Relaxed structures from a DFT study of C on Ga's site at the As core of the 90° Shockley partial in GaAs (F-43m)

They can include metastable forms and reference structures, such as a clean host or a free molecule. Learned potentials proposed many of the starting structures, and made any amorphous part.

The defect in the dipole's cell (As288CGa287, charge -1), relaxed in r2SCAN:
576
Lattice="19.6274 -19.6999 0.0151 21.968 19.6999 -0.0305 0 0 16.0337" pbc="T T T"
As 20.424 -16.833 0.046
Ga 22.711 -15.996 0.036
As 15.676 -13.542 0.024
As 22.615 -13.539 0.027
Ga 17.994 -12.717 0.026
Ga 24.894 -12.677 0.015
As 10.975 -10.267 0.014
As 17.973 -10.253 0.02
As 24.87 -10.235 0.015
Ga 13.31 -9.434 0.006
Ga 20.292 -9.432 0.018
Ga 27.173 -9.446 -0.001
As 20.338 -6.973 0.019
As 27.187 -7.006 0.017
Ga 8.601 -6.127 0.019
Ga 15.706 -6.147 0.016
Ga 22.657 -6.145 0.015
As 8.513 -3.664 0.027
As 15.838 -3.686 0.013
Ga 3.823 -2.876 0.029
Ga 18.202 -2.872 0.02
Ga 25.172 -2.844 -0.002
As 18.52 -0.424 0.021
As 25.352 -0.409 0.012
As 38.232 -0.433 0.01
Ga 20.846 0.423 0.012
As 35.43 2.841 0.011
As 7.625 2.889 -0.003
As 21.133 2.87 0.007
As 14.346 3.012 0.003
Ga 23.472 3.694 -0.006
Ga 37.75 3.695 0.017
Ga 16.635 3.758 0.006
As 16.705 6.192 -0.003
As 23.582 6.152 -0.003
Ga 12.132 7.006 -0.013
Ga 19.002 6.997 0.003
Ga 25.921 6.951 -0.014
As 12.127 9.438 -0.006
As 19.023 9.442 -0.002
As 25.952 9.418 -0.01
Ga 14.433 10.217 -0.017
Ga 28.277 10.244 -0.021
Ga 21.325 10.26 -0.004
As 21.289 12.712 -0.006
As 28.253 12.714 -0.016
Ga 23.593 13.532 -0.005
As 23.49 15.987 -0.003
Ga 18.862 16.805 -0.014
As 3.484 -0.421 0.107
Ga 1.141 0.412 0.083
Ga 7.91 0.414 0.077
As 32.366 -0.627 0.301
Ga 13.886 0.627 0.275
Ga 11.631 0.621 1.334
As 34.572 -0.632 1.618
As 12.245 -3.574 1.869
Ga 35.045 -3.033 1.926
Ga 28.464 -2.862 1.942
As 10.962 2.941 1.911
As 16.943 -16.886 2.042
Ga 19.243 -16.016 2.049
As 19.146 -13.559 2.031
As 26.043 -13.495 2.003
Ga 14.447 -12.778 2.026
Ga 21.452 -12.724 2.028
As 14.461 -10.285 2.019
As 21.432 -10.267 2.022
As 28.3 -10.242 2.002
Ga 9.814 -9.406 2.022
Ga 16.793 -9.45 2.027
Ga 23.734 -9.428 2.024
Ga 30.59 -9.442 1.992
As 16.846 -6.976 2.032
As 23.773 -6.976 2.023
As 30.569 -6.999 1.981
As 9.832 -6.909 2.018
Ga 32.886 -6.319 2.009
Ga 19.184 -6.158 2.026
Ga 26.078 -6.156 2.021
Ga 12.18 -6.063 1.955
As 32.795 -3.915 1.975
As 5.036 -3.685 2.037
As 19.337 -3.697 2.026
As 26.179 -3.705 2.029
Ga 21.69 -2.863 2.008
Ga 14.685 -2.815 1.997
As 21.927 -0.411 2.035
As 28.716 -0.426 1.991
Ga 17.488 0.423 2.047
Ga 24.263 0.429 2.027
Ga 31.011 0.401 2.015
As 31.62 2.803 1.999
As 4.242 2.871 2.018
As 17.711 2.877 2.014
As 24.608 2.867 2.001
Ga 26.994 3.619 1.953
Ga 34.062 3.564 1.984
Ga 20.022 3.701 2.019
Ga 6.489 3.764 1.976
Ga 13.205 3.834 1.984
As 27.082 6.102 1.978
As 34.072 6.066 1.982
As 20.126 6.157 2.009
As 13.264 6.252 2.009
Ga 29.417 6.944 1.972
Ga 8.699 7.027 1.96
Ga 15.574 6.992 2.001
Ga 22.443 6.977 2.006
As 15.58 9.423 1.99
As 22.476 9.435 2.003
As 29.456 9.429 1.984
Ga 24.797 10.249 2
Ga 17.87 10.251 2.001
As 17.83 12.695 1.995
As 24.77 12.713 2
Ga 20.118 13.527 1.994
Ga 27.087 13.549 1.999
As 20.006 15.971 1.996
Ga 22.287 16.806 1.995
As 21.948 19.256 2.015
Ga 7.353 -2.806 2.075
As 15.189 -0.395 2.079
Ga 39.203 0.338 2.123
Ga 4.665 0.424 2.089
As 7.049 -0.347 2.219
As 11.755 -0.362 3.667
Ga 11.187 -2.762 3.928
Ga 9.855 3.817 3.942
As 20.439 -16.843 4.033
Ga 22.722 -15.993 4.032
As 15.597 -13.665 4.025
As 22.617 -13.54 4.026
Ga 17.934 -12.787 4.029
Ga 24.906 -12.702 4.02
As 10.975 -10.274 4.025
As 17.943 -10.309 4.025
As 24.877 -10.251 4.021
Ga 20.266 -9.466 4.025
Ga 13.298 -9.407 4.012
Ga 27.172 -9.425 4.01
As 20.323 -7.001 4.025
As 27.195 -6.981 4.02
As 13.327 -6.912 3.993
Ga 22.639 -6.156 4.026
Ga 29.494 -6.179 4.012
Ga 15.683 -6.12 4.032
Ga 8.677 -6.021 4.03
As 22.775 -3.7 4.028
As 29.542 -3.735 3.972
As 36.222 -3.727 3.979
As 15.79 -3.649 4.042
As 8.705 -3.508 4.04
Ga 31.836 -2.962 3.998
Ga 3.789 -2.892 4.029
Ga 18.178 -2.857 4.029
Ga 25.09 -2.857 4.037
As 31.998 -0.497 3.995
As 37.911 -0.457 4.025
As 3.459 -0.434 4.032
As 25.367 -0.41 4.032
Ga 34.326 0.331 3.984
Ga 1.126 0.396 4.019
Ga 27.695 0.419 4.04
As 35.182 2.688 3.995
As 14.281 2.891 3.975
As 21.149 2.867 4.023
As 28.094 2.854 4.017
As 7.574 2.999 4.003
Ga 37.643 3.527 4
Ga 16.582 3.696 4.013
Ga 23.49 3.697 4.021
Ga 30.472 3.67 4.006
As 16.678 6.149 4.01
As 30.56 6.135 4.001
As 9.842 6.246 3.954
As 23.596 6.156 4.011
Ga 32.915 6.928 3.997
Ga 18.982 6.97 4.013
Ga 25.939 6.95 4
Ga 12.127 7.052 4.001
As 19.007 9.423 4.007
As 25.977 9.428 3.999
As 12.113 9.481 3.994
Ga 14.438 10.199 3.996
Ga 21.312 10.248 4.006
Ga 28.304 10.279 3.998
As 14.42 12.616 3.986
As 21.271 12.701 4.001
As 28.312 12.768 3.998
Ga 16.672 13.525 3.989
Ga 23.578 13.516 4.001
As 23.461 15.97 4
Ga 18.871 16.884 3.986
As 18.494 -0.408 4.098
Ga 14.053 0.419 4.071
Ga 20.842 0.418 4.066
Ga 8.072 0.614 4.289
Ga 10.324 0.615 5.361
Ga 39.253 0.338 5.896
As 10.941 2.941 5.924
As 16.948 -16.889 6.02
Ga 19.246 -16.019 6.019
As 19.148 -13.56 6.028
As 26.038 -13.498 6.035
Ga 14.446 -12.779 6.021
Ga 21.455 -12.726 6.027
As 14.46 -10.288 6.009
As 21.432 -10.267 6.028
As 28.301 -10.247 6.008
Ga 16.793 -9.458 6.024
Ga 30.595 -9.451 6.021
Ga 9.816 -9.405 6.029
Ga 23.734 -9.426 6.021
As 16.848 -6.988 6.021
As 23.774 -6.974 6.028
As 30.586 -7.027 6.023
As 9.833 -6.91 6.033
Ga 32.897 -6.332 5.998
Ga 19.183 -6.166 6.027
Ga 12.18 -6.063 6.016
Ga 26.079 -6.147 6.024
As 32.872 -3.93 5.976
As 5.011 -3.711 6.021
As 19.32 -3.707 6.028
As 26.189 -3.698 6.034
As 12.24 -3.571 6.016
Ga 35.101 -3.037 6.045
Ga 21.657 -2.867 6.034
Ga 28.498 -2.885 6.033
Ga 7.318 -2.828 6.023
Ga 31.031 0.398 5.986
As 31.626 2.803 6.007
As 4.231 2.878 6.023
As 17.692 2.868 6.024
As 24.617 2.872 6.04
Ga 34.065 3.562 6.01
Ga 20.015 3.687 6.024
Ga 6.492 3.763 6.031
Ga 13.226 3.753 5.983
As 20.123 6.146 6.016
As 27.079 6.137 6.029
As 34.073 6.066 6.012
As 13.243 6.206 6
Ga 8.699 7.018 5.972
Ga 15.551 6.979 6.012
Ga 22.441 6.969 6.017
Ga 29.422 6.954 6.029
As 15.565 9.417 6.013
As 22.472 9.427 6.009
As 29.457 9.437 6.014
Ga 24.796 10.231 6.009
Ga 17.858 10.25 6.005
As 17.818 12.699 5.998
As 24.761 12.695 6.002
Ga 20.111 13.528 6.004
Ga 27.074 13.531 5.997
As 19.992 15.973 5.993
Ga 22.28 16.809 6.002
As 22.002 19.266 6.001
Ga 14.655 -2.787 6.072
As 6.779 -0.409 6.107
As 21.98 -0.421 6.051
As 28.738 -0.435 6.075
Ga 4.488 0.42 6.057
Ga 17.317 0.424 6.096
Ga 24.315 0.426 6.061
Ga 26.984 3.671 6.057
As 14.922 -0.332 6.215
As 34.619 -0.638 6.336
As 32.429 -0.652 7.653
As 10.196 -0.392 7.671
Ga 10.829 -2.788 7.926
Ga 9.867 3.791 7.942
As 20.425 -16.833 8.031
Ga 22.712 -15.995 8.037
As 15.676 -13.543 8.025
As 22.617 -13.538 8.032
Ga 17.993 -12.719 8.031
Ga 24.897 -12.672 8.026
As 10.978 -10.261 8.036
As 17.969 -10.256 8.033
As 24.875 -10.23 8.026
Ga 13.313 -9.431 8.016
Ga 20.287 -9.436 8.032
Ga 27.175 -9.42 8.011
As 13.361 -6.951 7.998
As 20.329 -6.977 8.037
As 27.203 -6.979 8.021
Ga 29.5 -6.164 8.032
Ga 8.602 -6.128 8.038
Ga 15.71 -6.146 8.029
Ga 22.646 -6.149 8.034
As 8.514 -3.665 8.044
As 15.846 -3.686 8.032
As 22.775 -3.694 8.043
Ga 31.847 -3.028 7.973
Ga 3.821 -2.876 8.036
Ga 18.214 -2.872 8.046
Ga 25.092 -2.853 8.038
As 18.528 -0.425 8.039
As 38.264 -0.435 7.993
Ga 1.145 0.412 8.044
Ga 20.856 0.417 8.039
As 35.432 2.837 7.982
As 7.625 2.892 8.014
As 21.141 2.866 8.035
As 14.347 3.015 8.017
Ga 23.481 3.693 8.047
Ga 37.749 3.695 7.98
Ga 16.636 3.761 8.023
As 30.589 6.095 8.04
As 9.835 6.226 7.972
As 16.703 6.196 8.018
As 23.585 6.15 8.029
Ga 25.926 6.942 8.045
Ga 32.926 6.945 8.017
Ga 12.124 7.033 8.006
Ga 19.001 6.999 8.014
As 19.02 9.445 8.008
As 25.955 9.411 8.025
As 12.11 9.472 8.019
Ga 14.423 10.225 8.019
Ga 28.278 10.244 8.023
Ga 21.323 10.261 8.011
As 14.398 12.656 8.022
As 21.285 12.713 8.004
As 28.253 12.714 8.012
Ga 16.686 13.479 8.024
Ga 23.592 13.53 8.006
As 23.487 15.985 7.999
Ga 18.845 16.801 8.008
As 36.217 -3.786 8.07
As 29.535 -3.729 8.09
As 3.488 -0.42 8.102
As 25.41 -0.415 8.079
Ga 7.905 0.415 8.095
Ga 35.969 0.413 8.071
As 28.149 2.819 8.071
Ga 30.552 3.604 8.055
Ga 27.786 0.366 8.17
Ga 13.882 0.63 8.288
Ga 11.628 0.623 9.35
As 12.246 -3.576 9.885
Ga 32.63 0.348 9.942
As 10.96 2.944 9.928
As 16.975 -16.819 10.029
Ga 19.277 -15.991 10.038
As 19.168 -13.534 10.037
As 26.045 -13.489 10.017
Ga 14.51 -12.711 10.037
Ga 21.47 -12.713 10.036
As 21.44 -10.258 10.036
As 14.49 -10.237 10.031
As 28.309 -10.228 10.012
Ga 9.816 -9.404 10.046
Ga 16.819 -9.418 10.042
Ga 23.74 -9.427 10.035
Ga 30.599 -9.41 10.044
As 16.859 -6.953 10.049
As 23.774 -6.979 10.037
As 9.833 -6.908 10.037
Ga 26.079 -6.171 10.027
Ga 32.892 -6.22 10.041
Ga 12.182 -6.064 9.97
Ga 19.197 -6.144 10.047
As 5.034 -3.677 10.05
As 26.176 -3.729 10.033
Ga 14.686 -2.816 10.011
Ga 39.338 0.431 10.002
As 31.928 2.757 9.974
As 4.234 2.877 10.028
As 17.706 2.875 10.028
Ga 20.014 3.702 10.033
Ga 34.244 3.67 9.999
Ga 6.485 3.769 9.991
Ga 13.203 3.838 9.996
As 34.157 6.14 10.008
As 20.123 6.157 10.021
As 13.262 6.257 10.019
Ga 29.434 6.922 10.049
Ga 8.702 7.038 9.973
Ga 15.571 6.999 10.023
Ga 22.436 6.981 10.028
As 15.578 9.433 10.019
As 22.474 9.439 10.018
As 29.463 9.416 10.026
Ga 17.876 10.239 10.02
Ga 24.793 10.258 10.021
As 17.845 12.68 10.019
As 24.769 12.721 10.015
Ga 20.128 13.525 10.011
Ga 27.085 13.559 10.018
As 20.023 15.977 10.004
Ga 22.304 16.808 10.003
As 22.021 19.27 10.013
As 30.581 -6.96 10.072
As 32.801 -3.793 10.08
As 19.346 -3.687 10.067
Ga 21.7 -2.857 10.072
Ga 35.065 -2.908 10.063
Ga 7.352 -2.801 10.089
Ga 28.439 -2.849 10.147
As 29.015 -0.51 10.125
As 15.186 -0.396 10.089
As 21.936 -0.407 10.067
As 34.957 -0.44 10.083
Ga 4.658 0.43 10.097
Ga 17.482 0.42 10.058
Ga 24.28 0.421 10.064
As 24.627 2.862 10.053
Ga 27.025 3.607 10.103
As 27.091 6.095 10.054
As 7.042 -0.343 10.235
As 11.753 -0.363 11.678
Ga 11.186 -2.76 11.943
As 31.455 -0.521 11.906
As 15.705 -13.519 12.042
As 22.617 -13.537 12.043
Ga 18.018 -12.702 12.046
Ga 24.905 -12.709 12.038
As 10.984 -10.272 12.042
As 24.871 -10.261 12.037
As 17.989 -10.243 12.043
Ga 27.166 -9.463 12.026
Ga 13.308 -9.397 12.029
Ga 20.305 -9.426 12.044
As 20.352 -6.969 12.046
As 27.168 -7.03 12.032
As 13.329 -6.904 12.011
Ga 22.668 -6.138 12.047
Ga 8.676 -6.015 12.047
As 36.257 -3.75 12.02
Ga 3.796 -2.882 12.044
As 38.312 -0.411 12.038
Ga 1.147 0.424 12.042
Ga 36.024 0.467 12.016
As 14.276 2.886 11.985
As 21.134 2.874 12.039
As 35.481 2.885 12.014
As 7.567 3.004 12.02
Ga 30.656 3.457 12.021
Ga 16.575 3.692 12.026
Ga 23.472 3.701 12.039
Ga 37.789 3.725 12.017
Ga 9.849 3.82 11.958
As 30.625 6.002 12.017
As 16.677 6.144 12.023
As 9.842 6.25 11.969
As 23.588 6.162 12.029
Ga 32.942 6.928 12.012
Ga 12.133 7.044 12.019
Ga 18.981 6.963 12.026
Ga 25.926 6.972 12.028
As 19.014 9.412 12.02
As 25.971 9.445 12.021
As 12.129 9.471 12.018
Ga 14.438 10.238 12.02
Ga 21.314 10.249 12.021
Ga 28.302 10.291 12.016
As 14.42 12.67 12.014
As 21.282 12.703 12.016
As 28.31 12.778 12.015
Ga 16.7 13.504 12.015
Ga 23.583 13.526 12.016
As 23.471 15.982 12.014
Ga 18.886 16.821 12.01
As 20.433 -16.823 12.051
Ga 22.722 -15.99 12.051
Ga 29.436 -6.204 12.114
Ga 15.686 -6.112 12.05
As 22.853 -3.691 12.081
As 15.784 -3.644 12.063
As 8.703 -3.503 12.056
Ga 18.17 -2.853 12.054
Ga 31.663 -2.925 12.09
Ga 25.193 -2.844 12.067
As 3.469 -0.424 12.053
As 18.48 -0.405 12.112
As 25.411 -0.414 12.053
Ga 27.82 0.169 12.124
Ga 14.05 0.414 12.081
Ga 20.82 0.426 12.076
As 28.219 2.678 12.084
As 29.344 -3.745 12.333
Ga 8.065 0.617 12.311
Ga 10.315 0.614 13.367
As 34.886 -0.446 13.907
As 10.938 2.939 13.938
Ga 14.507 -12.714 14.043
As 14.488 -10.241 14.032
As 21.456 -10.242 14.049
As 28.311 -10.25 14.028
Ga 30.616 -9.474 14.044
Ga 9.815 -9.407 14.039
Ga 16.819 -9.426 14.045
Ga 23.761 -9.402 14.041
As 16.861 -6.964 14.041
As 30.621 -7.048 14.048
As 9.831 -6.912 14.048
As 23.813 -6.938 14.048
Ga 19.197 -6.15 14.046
Ga 32.906 -6.232 14.026
Ga 12.177 -6.065 14.034
Ga 26.141 -6.134 14.043
As 32.879 -3.798 14.004
As 5.01 -3.702 14.041
As 19.333 -3.695 14.045
As 12.233 -3.572 14.033
Ga 21.674 -2.862 14.047
Ga 35.119 -2.905 13.998
Ga 7.316 -2.822 14.042
Ga 24.282 0.425 14.033
Ga 32.527 0.35 14.005
As 4.223 2.882 14.048
As 17.682 2.867 14.038
As 24.624 2.868 14.029
Ga 27.014 3.642 14.002
Ga 13.226 3.74 13.998
Ga 20.001 3.69 14.037
Ga 34.251 3.669 14.029
As 20.117 6.148 14.033
As 27.086 6.117 14.017
As 34.152 6.138 14.019
As 13.249 6.189 14.013
Ga 29.435 6.921 13.989
Ga 8.703 7.014 13.992
Ga 15.553 6.975 14.022
Ga 22.431 6.974 14.028
As 15.574 9.414 14.017
As 22.47 9.432 14.025
As 29.463 9.415 14.007
Ga 17.873 10.231 14.019
Ga 24.788 10.249 14.021
As 17.848 12.674 14.009
As 24.759 12.709 14.02
Ga 20.131 13.526 14.021
Ga 27.073 13.541 14.012
As 20.027 15.979 14.019
Ga 22.309 16.815 14.027
As 22.06 19.28 14.045
As 16.981 -16.818 14.069
Ga 19.283 -15.988 14.066
As 19.175 -13.528 14.056
As 26.039 -13.497 14.056
Ga 21.479 -12.704 14.053
As 26.463 -3.65 14.059
C 28.44 -2.996 14.064
Ga 14.644 -2.788 14.09
As 28.902 -0.975 14.071
As 6.771 -0.405 14.129
As 21.957 -0.414 14.051
Ga 4.481 0.423 14.09
Ga 17.308 0.424 14.111
Ga 39.363 0.433 14.063
As 31.924 2.77 14.057
Ga 6.487 3.764 14.051
As 14.916 -0.333 14.23
As 10.202 -0.389 15.682
As 29.396 -3.687 15.789
Ga 10.827 -2.785 15.944
Ga 27.727 0.231 15.902
Ga 35.924 0.413 15.918
As 13.357 -6.954 16.019
Ga 29.46 -6.174 15.987
As 36.242 -3.788 15.988
As 22.834 -3.694 16.026
Ga 31.767 -2.987 15.992
As 28.15 2.723 15.966
Ga 30.534 3.582 15.984
Ga 9.867 3.786 15.958
As 30.582 6.079 15.996
As 9.836 6.219 15.992
Ga 32.92 6.937 16.011
As 14.411 12.649 16.011
Ga 16.696 13.475 16.004
